Relaxed surfaces of BiSb3Te6 (R-3m)

Miller indices refer to the conventional cell with roughly a = 8.8 Å, c = 33.1 Å. A slab's termination, or an adsorbate's site, needn't be the most stable one. Unless it was free, the lattice is the bulk crystal's, which may come from another functional.

A (0001) slab with H added as an adsorbate (2 Bi, 1 H, 6 Sb and 12 Te atoms, net moment 0.4 μB), relaxed in RPBE with the first 12 atoms held:
21
Lattice="8.473 0 0 -4.2365 7.3379 0 0 0 21.9127" pbc="T T F"
Te 0 2.377 5.824
Te -2.178 6.15 5.824
Te 2.178 6.15 5.824
Te 4.237 2.446 5.873
Sb 2.109 1.218 7.615
Sb 6.364 1.218 7.615
Bi 0 4.892 7.582
Sb 4.237 4.902 7.615
Te 0 0 9.706
Te 4.237 0 9.706
Te -2.118 3.669 9.706
Te 2.118 3.669 9.706
Sb -2.111 6.057 11.681
Sb 2.137 6.149 11.742
Sb 0 2.499 11.839
Bi 4.228 2.513 11.857
H 2.142 0.216 13.063
Te -0.04 4.955 13.488
Te 4.284 5.034 13.533
Te 6.405 1.193 13.567
Te 2.043 1.865 13.927

A (0001) slab with H added as an adsorbate (2 Bi, 1 H, 6 Sb and 12 Te atoms), relaxed in RPBE with the first 12 atoms held:
21
Lattice="8.473 0 0 -4.2365 7.3379 0 0 0 21.9127" pbc="T T F"
Te 0 2.377 5.824
Te -2.178 6.15 5.824
Te 2.178 6.15 5.824
Te 4.237 2.446 5.873
Sb 2.109 1.218 7.615
Sb 6.364 1.218 7.615
Bi 0 4.892 7.582
Sb 4.237 4.902 7.615
Te 0 0 9.706
Te 4.237 0 9.706
Te -2.118 3.669 9.706
Te 2.118 3.669 9.706
Sb -0.02 2.445 11.787
Bi 4.245 2.45 11.752
Sb -2.125 6.089 11.771
Sb 2.129 6.119 11.78
Te 6.362 1.199 13.54
Te -0.008 4.889 13.499
Te 4.217 4.916 13.541
Te 1.949 1.125 13.725
H 0.52 0.23 14.196

A (0001) slab with H added as an adsorbate (2 Bi, 1 H, 6 Sb and 12 Te atoms, net moment 1 μB), relaxed in RPBE with the first 12 atoms held:
21
Lattice="8.473 0 0 -4.2365 7.3379 0 0 0 21.9127" pbc="T T F"
Te 0 2.377 5.824
Te -2.178 6.15 5.824
Te 2.178 6.15 5.824
Te 4.237 2.446 5.873
Sb 2.109 1.218 7.615
Sb 6.364 1.218 7.615
Bi 0 4.892 7.582
Sb 4.237 4.902 7.615
Te 0 0 9.706
Te 4.237 0 9.706
Te -2.118 3.669 9.706
Te 2.118 3.669 9.706
Sb -0.029 2.432 11.811
Bi 4.242 2.45 11.761
Sb -2.143 6.097 11.806
Sb 2.114 6.111 11.756
Te 6.346 1.192 13.54
Te -0.009 4.887 13.513
Te 4.207 4.901 13.539
Te 1.912 1.102 13.796
H 0.552 0.301 14.511

A (0001) slab with H added as an adsorbate (2 Bi, 1 H, 6 Sb and 12 Te atoms, net moment 1 μB), relaxed in RPBE with the first 12 atoms held:
21
Lattice="8.473 0 0 -4.2365 7.3379 0 0 0 21.9127" pbc="T T F"
Te 0 2.377 5.824
Te -2.178 6.15 5.824
Te 2.178 6.15 5.824
Te 4.237 2.446 5.873
Sb 2.109 1.218 7.615
Sb 6.364 1.218 7.615
Bi 0 4.892 7.582
Sb 4.237 4.902 7.615
Te 0 0 9.706
Te 4.237 0 9.706
Te -2.118 3.669 9.706
Te 2.118 3.669 9.706
Sb -0.002 2.415 11.74
Bi 4.238 2.46 11.78
Sb -2.138 6.144 11.798
Sb 2.135 6.142 11.796
Te 2.024 1.229 13.534
Te 6.449 1.234 13.518
Te 4.233 4.964 13.564
Te 0 5.127 13.774
H -0.013 6.676 14.528

A (0001) slab with H added as an adsorbate (2 Bi, 1 H, 6 Sb and 12 Te atoms), relaxed in RPBE with the first 12 atoms held:
21
Lattice="8.473 0 0 -4.2365 7.3379 0 0 0 21.9127" pbc="T T F"
Te 0 2.377 5.824
Te -2.178 6.15 5.824
Te 2.178 6.15 5.824
Te 4.237 2.446 5.873
Sb 2.109 1.218 7.615
Sb 6.364 1.218 7.615
Bi 0 4.892 7.582
Sb 4.237 4.902 7.615
Te 0 0 9.706
Te 4.237 0 9.706
Te -2.118 3.669 9.706
Te 2.118 3.669 9.706
Sb 2.049 6.075 11.572
Sb 0.065 2.441 11.745
Sb -2.091 6.182 11.748
Bi 4.441 2.569 12.247
Te -0.017 4.885 13.461
Te 6.691 0.845 13.642
Te 2.13 1.239 13.599
Te 4.08 5.378 13.644
H 5.283 3.048 13.893

A (0001) slab with H added as an adsorbate (2 Bi, 1 H, 6 Sb and 12 Te atoms, net moment 1 μB), relaxed in RPBE with the first 12 atoms held:
21
Lattice="8.6374 0 0 -4.3187 7.4802 0 0 0 21.9707" pbc="T T F"
Te 0 2.418 5.926
Te -2.225 6.271 5.926
Te 2.225 6.271 5.926
Te 4.319 2.493 5.972
Bi 0 4.987 7.646
Sb 2.151 1.242 7.687
Sb 6.487 1.242 7.687
Sb 4.319 4.997 7.687
Te 0 0 9.735
Te 4.319 0 9.735
Te -2.159 3.74 9.735
Te 2.159 3.74 9.735
Sb 2.133 6.251 11.743
Sb 0.007 2.484 11.751
Bi 4.336 2.49 11.832
Sb -2.135 6.254 11.798
Te 0.054 5.02 13.442
Te 2.103 1.223 13.526
Te 6.546 1.169 13.494
Te 4.579 4.922 13.824
H 5.904 4.196 14.64

A (0001) slab with H added as an adsorbate (2 Bi, 1 H, 6 Sb and 12 Te atoms), relaxed in RPBE with the first 12 atoms held:
21
Lattice="8.6374 0 0 -4.3187 7.4802 0 0 0 21.9707" pbc="T T F"
Te 0 2.418 5.926
Te -2.225 6.271 5.926
Te 2.225 6.271 5.926
Te 4.319 2.493 5.972
Bi 0 4.987 7.646
Sb 2.151 1.242 7.687
Sb 6.487 1.242 7.687
Sb 4.319 4.997 7.687
Te 0 0 9.735
Te 4.319 0 9.735
Te -2.159 3.74 9.735
Te 2.159 3.74 9.735
Sb -0.038 2.492 11.767
Bi 4.331 2.496 11.753
Sb -2.171 6.198 11.769
Sb 2.166 6.234 11.774
Te 6.484 1.219 13.498
Te -0.014 4.973 13.462
Te 4.3 5 13.499
Te 1.954 1.125 13.691
H 0.52 0.271 14.173

A (0001) slab with H added as an adsorbate (2 Bi, 1 H, 6 Sb and 12 Te atoms, net moment 1 μB), relaxed in RPBE with the first 12 atoms held:
21
Lattice="8.6374 0 0 -4.3187 7.4802 0 0 0 21.9707" pbc="T T F"
Te 0 2.418 5.926
Te -2.225 6.271 5.926
Te 2.225 6.271 5.926
Te 4.319 2.493 5.972
Bi 0 4.987 7.646
Sb 2.151 1.242 7.687
Sb 6.487 1.242 7.687
Sb 4.319 4.997 7.687
Te 0 0 9.735
Te 4.319 0 9.735
Te -2.159 3.74 9.735
Te 2.159 3.74 9.735
Sb -0.042 2.482 11.795
Bi 4.331 2.5 11.776
Sb -2.191 6.201 11.794
Sb 2.153 6.229 11.751
Te 6.477 1.216 13.503
Te -0.014 4.978 13.475
Te 4.293 4.997 13.503
Te 1.915 1.104 13.756
H 0.548 0.323 14.469

A (0001) slab with H added as an adsorbate (2 Bi, 1 H, 6 Sb and 12 Te atoms), relaxed in RPBE with the first 12 atoms held:
21
Lattice="8.6374 0 0 -4.3187 7.4802 0 0 0 21.9707" pbc="T T F"
Te 0 2.418 5.926
Te -2.225 6.271 5.926
Te 2.225 6.271 5.926
Te 4.319 2.493 5.972
Bi 0 4.987 7.646
Sb 2.151 1.242 7.687
Sb 6.487 1.242 7.687
Sb 4.319 4.997 7.687
Te 0 0 9.735
Te 4.319 0 9.735
Te -2.159 3.74 9.735
Te 2.159 3.74 9.735
Sb 0 2.439 11.72
Bi 4.317 2.502 11.798
Sb -2.194 6.265 11.773
Sb 2.192 6.269 11.77
Te 2.052 1.246 13.486
Te 6.588 1.249 13.485
Te 4.317 5.069 13.518
Te -0.001 5.227 13.687
H -0.018 6.8 14.383

A (0001) slab with CO added as an adsorbate (2 Bi, 1 C, 1 O, 6 Sb and 12 Te atoms), relaxed in r2SCAN+rVV10 with the first 12 atoms held:
22
Lattice="8.6282 0 0 -4.3141 7.4723 0 0 0 21.874" pbc="T T F"
Te 0 2.416 5.987
Te 4.314 2.491 6.034
Te -2.222 6.264 5.987
Te 2.222 6.264 5.987
Sb 2.148 1.24 7.703
Sb 6.481 1.24 7.703
Bi 0 4.982 7.663
Sb 4.314 4.993 7.703
Te 0 0 9.687
Te 4.314 0 9.687
Te -2.157 3.736 9.687
Te 2.157 3.736 9.687
Sb -0.001 2.478 11.671
Bi 4.315 2.488 11.706
Sb -2.166 6.236 11.669
Sb 2.166 6.233 11.672
Te -0.007 4.982 13.319
Te 2.094 1.21 13.37
Te 6.534 1.207 13.371
Te 4.321 5.054 13.363
C 2.137 5.118 16.409
O 2.096 6.208 16.695

A (0001) slab (2 Bi, 6 Sb and 12 Te atoms), relaxed in HSE06+D4 with the first 12 atoms held:
20
Lattice="8.6282 0 0 -4.3141 7.4723 0 0 0 21.874" pbc="T T F"
Te 0 2.416 5.987
Te 4.314 2.491 6.034
Te -2.222 6.264 5.987
Te 2.222 6.264 5.987
Sb 2.148 1.24 7.703
Sb 6.481 1.24 7.703
Bi 0 4.982 7.663
Sb 4.314 4.993 7.703
Te 0 0 9.687
Te 4.314 0 9.687
Te -2.157 3.736 9.687
Te 2.157 3.736 9.687
Sb 0 2.48 11.618
Sb -2.166 6.232 11.618
Sb 2.166 6.232 11.618
Bi 4.314 2.491 11.658
Te 0 4.982 13.236
Te 2.089 1.206 13.285
Te 6.539 1.206 13.285
Te 4.314 5.06 13.285

A (0001) slab with CO added as an adsorbate (2 Bi, 1 C, 1 O, 6 Sb and 12 Te atoms), relaxed in HSE06+D4 with the first 12 atoms held:
22
Lattice="8.6282 0 0 -4.3141 7.4723 0 0 0 21.874" pbc="T T F"
Te 0 2.416 5.987
Te 4.314 2.491 6.034
Te -2.222 6.264 5.987
Te 2.222 6.264 5.987
Sb 2.148 1.24 7.703
Sb 6.481 1.24 7.703
Bi 0 4.982 7.663
Sb 4.314 4.993 7.703
Te 0 0 9.687
Te 4.314 0 9.687
Te -2.157 3.736 9.687
Te 2.157 3.736 9.687
Sb -0.001 2.476 11.615
Sb -2.166 6.237 11.612
Sb 2.166 6.233 11.618
Bi 4.314 2.488 11.654
Te -0.007 4.981 13.229
Te 2.088 1.205 13.282
Te 6.54 1.204 13.283
Te 4.321 5.061 13.276
C 2.139 5.162 16.314
O 2.088 6.231 16.657

A (0001) slab with H added as an adsorbate (2 Bi, 1 H, 6 Sb and 12 Te atoms, net moment 0.4 μB), relaxed in RPBE with the first 12 atoms held:
21
Lattice="8.6282 0 0 -4.3141 7.4723 0 0 0 21.9664" pbc="T T F"
Te 0 2.415 5.92
Te -2.223 6.265 5.92
Te 2.223 6.265 5.92
Te 4.314 2.491 5.967
Bi 0 4.982 7.642
Sb 2.149 1.24 7.684
Sb 6.48 1.24 7.684
Sb 4.314 4.991 7.684
Te 0 0 9.733
Te 4.314 0 9.733
Te -2.157 3.736 9.733
Te 2.157 3.736 9.733
Sb -0.068 2.539 11.698
Sb 2.202 6.222 11.736
Bi 4.371 2.456 11.839
Sb -2.107 6.193 11.822
H 1.276 1.766 13.072
Te 6.606 1.218 13.5
Te 0.03 4.917 13.456
Te 4.321 5.041 13.527
Te 2.676 0.855 13.875

A (0001) slab with H added as an adsorbate (2 Bi, 1 H, 6 Sb and 12 Te atoms), relaxed in RPBE with the first 12 atoms held:
21
Lattice="8.6282 0 0 -4.3141 7.4723 0 0 0 21.9664" pbc="T T F"
Te 0 2.415 5.92
Te -2.223 6.265 5.92
Te 2.223 6.265 5.92
Te 4.314 2.491 5.967
Bi 0 4.982 7.642
Sb 2.149 1.24 7.684
Sb 6.48 1.24 7.684
Sb 4.314 4.991 7.684
Te 0 0 9.733
Te 4.314 0 9.733
Te -2.157 3.736 9.733
Te 2.157 3.736 9.733
Sb -0.026 2.501 11.752
Bi 4.332 2.495 11.754
Sb -2.174 6.197 11.777
Sb 2.16 6.241 11.784
Te 6.48 1.224 13.503
Te -0.013 4.973 13.463
Te 4.299 4.999 13.503
Te 1.959 1.136 13.69
H 0.496 0.327 14.171

A (0001) slab with H added as an adsorbate (2 Bi, 1 H, 6 Sb and 12 Te atoms, net moment 1 μB), relaxed in RPBE with the first 12 atoms held:
21
Lattice="8.6282 0 0 -4.3141 7.4723 0 0 0 21.9664" pbc="T T F"
Te 0 2.415 5.92
Te -2.223 6.265 5.92
Te 2.223 6.265 5.92
Te 4.314 2.491 5.967
Bi 0 4.982 7.642
Sb 2.149 1.24 7.684
Sb 6.48 1.24 7.684
Sb 4.314 4.991 7.684
Te 0 0 9.733
Te 4.314 0 9.733
Te -2.157 3.736 9.733
Te 2.157 3.736 9.733
Sb 2.151 6.223 11.749
Sb -0.044 2.479 11.796
Bi 4.324 2.498 11.775
Sb -2.188 6.196 11.795
Te 6.469 1.217 13.505
Te -0.014 4.975 13.476
Te 4.287 4.994 13.505
Te 1.914 1.104 13.759
H 0.556 0.308 14.472

A (0001) slab with H added as an adsorbate (2 Bi, 1 H, 6 Sb and 12 Te atoms), relaxed in RPBE with the first 12 atoms held:
21
Lattice="8.6282 0 0 -4.3141 7.4723 0 0 0 21.9664" pbc="T T F"
Te 0 2.415 5.92
Te -2.223 6.265 5.92
Te 2.223 6.265 5.92
Te 4.314 2.491 5.967
Bi 0 4.982 7.642
Sb 2.149 1.24 7.684
Sb 6.48 1.24 7.684
Sb 4.314 4.991 7.684
Te 0 0 9.733
Te 4.314 0 9.733
Te -2.157 3.736 9.733
Te 2.157 3.736 9.733
Sb 0 2.438 11.719
Bi 4.313 2.499 11.798
Sb -2.191 6.259 11.774
Sb 2.188 6.263 11.772
Te 2.05 1.246 13.488
Te 6.58 1.248 13.487
Te 4.312 5.063 13.52
Te -0.001 5.22 13.689
H -0.017 6.792 14.387

A (0001) slab with H added as an adsorbate (2 Bi, 1 H, 6 Sb and 12 Te atoms, net moment 1 μB), relaxed in RPBE with the first 12 atoms held:
21
Lattice="8.6282 0 0 -4.3141 7.4723 0 0 0 21.9664" pbc="T T F"
Te 0 2.415 5.92
Te -2.223 6.265 5.92
Te 2.223 6.265 5.92
Te 4.314 2.491 5.967
Bi 0 4.982 7.642
Sb 2.149 1.24 7.684
Sb 6.48 1.24 7.684
Sb 4.314 4.991 7.684
Te 0 0 9.733
Te 4.314 0 9.733
Te -2.157 3.736 9.733
Te 2.157 3.736 9.733
Sb -0.002 2.441 11.757
Bi 4.315 2.508 11.779
Sb -2.185 6.265 11.79
Sb 2.185 6.262 11.789
Te 2.056 1.247 13.493
Te 6.571 1.246 13.496
Te 4.313 5.059 13.526
Te -0.002 5.262 13.739
H 0.008 6.793 14.523
